Relaxed crystal structures

YPtZn (Pnma), relaxed in r2SCAN+rVV10:
{"group": "Pnma", "cell": {"a": 6.898, "b": 4.136, "c": 8.045}, "sites": [["Y", "4c", 0.0381, 0.25, 0.1881], ["Pt", "4c", 0.2572, 0.25, 0.883], ["Zn", "4c", 0.1421, 0.25, 0.5657]]}

SrPtZn (Pnma), relaxed in r2SCAN+rVV10:
{"group": "Pnma", "cell": {"a": 7.395, "b": 4.481, "c": 7.745}, "sites": [["Sr", "4c", 0.0082, 0.25, 0.1927], ["Pt", "4c", 0.298, 0.25, 0.9025], ["Zn", "4c", 0.165, 0.25, 0.5795]]}

CaAuZn (Pnma), relaxed in r2SCAN+rVV10:
{"group": "Pnma", "cell": {"a": 7.13, "b": 4.503, "c": 7.745}, "sites": [["Ca", "4c", 0.0077, 0.25, 0.1954], ["Au", "4c", 0.2903, 0.25, 0.9005], ["Zn", "4c", 0.1714, 0.25, 0.5772]]}

NaAuZn (Pnma), relaxed in r2SCAN+rVV10:
{"group": "Pnma", "cell": {"a": 7.311, "b": 4.3, "c": 7.468}, "sites": [["Na", "4c", 0.0071, 0.25, 0.173], ["Au", "4c", 0.2934, 0.25, 0.882], ["Zn", "4c", 0.1483, 0.25, 0.5695]]}

SrZnH (Pnma), relaxed in r2SCAN+rVV10:
{"group": "Pnma", "cell": {"a": 8.765, "b": 4.566, "c": 6.129}, "sites": [["Sr", "4c", 0.1839, 0.25, 0.1003], ["Zn", "4c", 0.0351, 0.25, 0.5706], ["H", "4c", 0.2308, 0.25, 0.5029]]}

SrZnH (Cmcm), relaxed in r2SCAN+rVV10:
{"group": "Cmcm", "cell": {"a": 4.009, "b": 14.962, "c": 4.281}, "sites": [["Sr", "4c", 0, 0.1596, 0.25], ["Zn", "4c", 0, 0.4648, 0.25], ["H", "4c", 0, 0.7557, 0.25]]}

Na2Zn (Pnma), relaxed in r2SCAN+rVV10:
{"group": "Pnma", "cell": {"a": 11.244, "b": 4.38, "c": 6.908}, "sites": [["Na", "4c", 0.7954, 0.25, 0.1778], ["Na", "4c", 0.9367, 0.25, 0.6545], ["Zn", "4c", 0.0507, 0.25, 0.0412]]}

ScPtZn (Pnma), relaxed in r2SCAN+rVV10:
{"group": "Pnma", "cell": {"a": 6.463, "b": 3.998, "c": 7.904}, "sites": [["Sc", "4c", 0.0459, 0.25, 0.1797], ["Pt", "4c", 0.2422, 0.25, 0.8711], ["Zn", "4c", 0.1358, 0.25, 0.5573]]}

LuPtZn (Pnma), relaxed in r2SCAN+rVV10:
{"group": "Pnma", "cell": {"a": 6.779, "b": 4.003, "c": 8.069}, "sites": [["Lu", "4c", 0.0464, 0.25, 0.1835], ["Pt", "4c", 0.2476, 0.25, 0.8755], ["Zn", "4c", 0.133, 0.25, 0.5626]]}

YAuZn (Pnma), relaxed in PBEsol:
{"group": "Pnma", "cell": {"a": 6.844, "b": 4.491, "c": 7.697}, "sites": [["Y", "4c", 0.0052, 0.25, 0.2088], ["Au", "4c", 0.2806, 0.25, 0.9098], ["Zn", "4c", 0.1895, 0.25, 0.5798]]}

K2Zn (Pnma), relaxed in r2SCAN+rVV10:
{"group": "Pnma", "cell": {"a": 16.229, "b": 4.571, "c": 8.351}, "sites": [["K", "4c", 0.8292, 0.25, 0.1587], ["K", "4c", 0.9198, 0.25, 0.6752], ["Zn", "4c", 0.0266, 0.25, 0.02]]}

LuPdZn (Pnma), relaxed in r2SCAN+rVV10:
{"group": "Pnma", "cell": {"a": 6.851, "b": 3.94, "c": 8.087}, "sites": [["Lu", "4c", 0.0533, 0.25, 0.1884], ["Pd", "4c", 0.2425, 0.25, 0.8783], ["Zn", "4c", 0.128, 0.25, 0.564]]}

LuPtZn (Pnma), relaxed in PBEsol:
{"group": "Pnma", "cell": {"a": 6.765, "b": 3.993, "c": 8.057}, "sites": [["Lu", "4c", 0.0464, 0.25, 0.1833], ["Pt", "4c", 0.2476, 0.25, 0.8753], ["Zn", "4c", 0.1332, 0.25, 0.5628]]}
